Relaxed crystal structures

Si2C (P42/ncm), relaxed in r2SCAN:
{"group": "P4_2/ncm", "origin": 2, "cell": {"a": 4.469, "c": 8.406}, "sites": [["C", "4b", 0.75, 0.25, 0.75], ["Si", "8i", 0.0663, 0.0663, 0.1304]]}

Si5C4 (P-4m2), relaxed in r2SCAN:
{"group": "P-4m2", "cell": {"a": 6.186, "c": 10.865}, "sites": [["Si", "8l", 0.1948, 0.2505, 0.1051], ["C", "4j", 0.2481, 0, 0.2007], ["C", "4k", 0.2477, 0.5, 0.1998], ["Si", "2e", 0, 0, 0.3041], ["Si", "2g", 0, 0.5, 0.3034], ["Si", "2f", 0.5, 0.5, 0.2957], ["Si", "2g", 0, 0.5, 0.7032], ["C", "4j", 0.2512, 0, 0.5976], ["C", "4k", 0.2513, 0.5, 0.6024], ["Si", "4i", 0.2521, 0.2521, 0.5]]}

Si3C2 (Pnna), relaxed in r2SCAN:
{"group": "Pnna", "cell": {"a": 12.762, "b": 4.413, "c": 4.427}, "sites": [["Si", "8e", 0.0868, 0.0592, 0.0613], ["C", "4d", 0.3325, 0.25, 0.25], ["C", "4d", 0.6641, 0.25, 0.25], ["Si", "4c", 0.25, 0, 0.5108]]}

Si2C (I-42d), relaxed in r2SCAN:
{"group": "I-42d", "cell": {"a": 4.407, "c": 17.407}, "sites": [["C", "4a", 0, 0, 0], ["C", "4b", 0, 0, 0.5], ["Si", "16e", 0.3094, 0.188, 0.0594]]}

Si3C5 (I-42m), relaxed in r2SCAN:
{"group": "I-42m", "cell": {"a": 4.188, "c": 8.308}, "sites": [["C", "2a", 0, 0, 0], ["Si", "2b", 0, 0, 0.5], ["Si", "4d", 0, 0.5, 0.25], ["C", "8i", 0.2197, 0.2197, 0.1156]]}

SiC3 (I-42d), relaxed in r2SCAN:
{"group": "I-42d", "cell": {"a": 4.031, "c": 7.78}, "sites": [["C", "4a", 0, 0, 0], ["Si", "4b", 0, 0, 0.5], ["C", "8d", 0.1965, 0.25, 0.125]]}
